Relaxed structures from a DFT study of TiCl4 adsorbed on bare Co(0001)

They can include metastable forms and reference structures, such as a clean host or a free molecule. Learned potentials proposed many of the starting structures, and made any amorphous part.

A slab (Cl4Co64Ti, net moment 114.9 μB), relaxed in r2SCAN+rVV10 with the first 32 atoms held:
69
Lattice="9.8533 0 0 -4.9267 8.5332 0 0 0 27" pbc="T T F"
Co 0 1.422 5
Co 2.463 1.422 5
Co 4.927 1.422 5
Co 7.39 1.422 5
Co -1.232 3.555 5
Co 1.232 3.555 5
Co 3.695 3.555 5
Co 6.158 3.555 5
Co -2.463 5.689 5
Co 0 5.689 5
Co 2.463 5.689 5
Co 4.927 5.689 5
Co -3.695 7.822 5
Co -1.232 7.822 5
Co 1.232 7.822 5
Co 3.695 7.822 5
Co 1.232 0.711 7.001
Co 3.695 0.711 7.001
Co 6.158 0.711 7.001
Co 8.622 0.711 7.001
Co 0 2.844 7.001
Co 2.463 2.844 7.001
Co 4.927 2.844 7.001
Co 7.39 2.844 7.001
Co -1.232 4.978 7.001
Co 1.232 4.978 7.001
Co 3.695 4.978 7.001
Co 6.158 4.978 7.001
Co -2.463 7.111 7.001
Co 0 7.111 7.001
Co 2.463 7.111 7.001
Co 4.927 7.111 7.001
Co 7.346 1.442 9.038
Co 1.188 3.577 9.044
Co -2.492 5.658 9.029
Co -3.776 7.88 9.032
Co -1.242 7.861 9.042
Co -0.033 1.45 9.083
Co 2.418 1.418 9.085
Co 4.878 1.45 9.069
Co -1.263 3.581 9.084
Co 3.649 3.581 9.05
Co 6.112 3.575 9.063
Co -0.066 5.718 9.086
Co 2.423 5.704 9.051
Co 4.898 5.718 9.095
Co 1.191 7.833 9.069
Co 3.651 7.84 9.063
Co -2.527 7.113 10.8
Co 6.141 0.738 10.97
Co 8.584 0.728 10.966
Co -0.02 2.87 10.974
Co 2.432 2.852 10.958
Co 4.884 2.865 10.961
Co 7.353 2.858 10.965
Co 1.189 5.003 10.958
Co 3.634 4.98 11.005
Co 6.119 4.982 11.045
Co 2.427 7.12 10.959
Co 4.876 7.13 11.045
Co 1.193 0.728 11.122
Co 3.682 0.732 11.056
Co -1.267 4.994 11.123
Co -0.02 7.144 11.06
Ti -2.51 7.122 12.931
Cl 5.173 5.869 13.098
Cl -0.412 8.335 13.165
Cl 1.231 0.551 13.533
Cl -1.408 5.111 13.533

A slab (Cl4Co64Ti, net moment 102.6 μB), relaxed in rev-vdW-DF2 with the first 32 atoms held:
69
Lattice="9.8918 0 0 -4.9459 8.5665 0 0 0 27.1053" pbc="T T F"
Co 0 1.428 5.019
Co 2.473 1.428 5.019
Co 4.946 1.428 5.019
Co 7.419 1.428 5.019
Co -1.237 3.569 5.019
Co 1.237 3.569 5.019
Co 3.709 3.569 5.019
Co 6.182 3.569 5.019
Co -2.473 5.711 5.019
Co 0 5.711 5.019
Co 2.473 5.711 5.019
Co 4.946 5.711 5.019
Co -3.709 7.853 5.019
Co -1.237 7.853 5.019
Co 1.237 7.853 5.019
Co 3.709 7.853 5.019
Co 1.237 0.714 7.028
Co 3.709 0.714 7.028
Co 6.182 0.714 7.028
Co 8.656 0.714 7.028
Co 0 2.855 7.028
Co 2.473 2.855 7.028
Co 4.946 2.855 7.028
Co 7.419 2.855 7.028
Co -1.237 4.997 7.028
Co 1.237 4.997 7.028
Co 3.709 4.997 7.028
Co 6.182 4.997 7.028
Co -2.473 7.139 7.028
Co 0 7.139 7.028
Co 2.473 7.139 7.028
Co 4.946 7.139 7.028
Co -2.461 5.662 9.04
Co -3.739 7.878 9.039
Co -1.206 7.865 9.031
Co 0.014 1.426 9.082
Co 2.471 1.405 9.092
Co 4.945 1.427 9.068
Co 7.423 1.424 9.059
Co -1.227 3.573 9.082
Co 1.239 3.563 9.06
Co 3.708 3.565 9.061
Co 6.185 3.566 9.067
Co -0.014 5.712 9.091
Co 2.475 5.704 9.06
Co 4.96 5.713 9.075
Co 1.241 7.843 9.069
Co 3.713 7.846 9.068
Co -2.482 7.129 10.843
Co 6.21 0.725 10.997
Co 8.653 0.713 10.994
Co 0.009 2.858 10.996
Co 2.474 2.857 10.996
Co 4.941 2.852 10.982
Co 7.421 2.85 10.995
Co 1.244 4.993 10.994
Co 3.689 4.983 11.001
Co 6.165 4.982 11.05
Co 0.018 7.146 11.05
Co 2.471 7.132 10.984
Co 4.927 7.125 11.048
Co 1.229 0.723 11.121
Co 3.727 0.721 11.051
Co -1.23 4.982 11.12
Ti -2.479 7.135 12.93
Cl 5.279 5.902 13.141
Cl -0.367 8.355 13.153
Cl 1.287 0.564 13.493
Cl -1.336 5.118 13.493

A slab (Cl4Co64Ti, net moment 104.7 μB), relaxed in vdW-DF2 with the first 32 atoms held:
69
Lattice="10.2031 0 0 -5.1016 8.8362 0 0 0 27.9585" pbc="T T F"
Co 0 1.472 5.178
Co 2.55 1.472 5.178
Co 5.102 1.472 5.178
Co 7.652 1.472 5.178
Co -1.276 3.681 5.178
Co 1.276 3.681 5.178
Co 3.826 3.681 5.178
Co 6.377 3.681 5.178
Co -2.55 5.891 5.178
Co 0 5.891 5.178
Co 2.55 5.891 5.178
Co 5.102 5.891 5.178
Co -3.826 8.1 5.178
Co -1.276 8.1 5.178
Co 1.276 8.1 5.178
Co 3.826 8.1 5.178
Co 1.276 0.736 7.249
Co 3.826 0.736 7.249
Co 6.377 0.736 7.249
Co 8.928 0.736 7.249
Co 0 2.945 7.249
Co 2.55 2.945 7.249
Co 5.102 2.945 7.249
Co 7.652 2.945 7.249
Co -1.276 5.155 7.249
Co 1.276 5.155 7.249
Co 3.826 5.155 7.249
Co 6.377 5.155 7.249
Co -2.55 7.363 7.249
Co 0 7.363 7.249
Co 2.55 7.363 7.249
Co 5.102 7.363 7.249
Co 7.668 1.469 9.336
Co 1.284 3.673 9.344
Co 3.832 3.672 9.342
Co -2.532 5.846 9.349
Co 2.557 5.884 9.341
Co -3.841 8.121 9.346
Co -1.248 8.106 9.332
Co 2.555 1.444 9.384
Co 0.024 1.467 9.373
Co 5.106 1.469 9.353
Co -1.259 3.686 9.371
Co 6.386 3.678 9.355
Co -0.011 5.888 9.381
Co 5.123 5.889 9.358
Co 1.287 8.088 9.352
Co 3.837 8.092 9.354
Co 8.93 0.736 11.334
Co 6.421 0.751 11.326
Co 0.017 2.947 11.336
Co 2.558 2.946 11.335
Co 5.103 2.942 11.324
Co 7.662 2.939 11.335
Co 1.291 5.148 11.333
Co 3.802 5.134 11.326
Co -2.551 7.353 11.252
Co 2.556 7.354 11.326
Co 3.863 0.747 11.388
Co 6.355 5.135 11.389
Co 5.081 7.341 11.377
Co 0.036 7.376 11.376
Co 1.272 0.748 11.476
Co -1.257 5.136 11.474
Ti -2.534 7.364 13.43
Cl 5.554 6.095 13.71
Cl -0.428 8.627 13.71
Cl 1.348 0.548 13.98
Cl -1.33 5.333 13.98
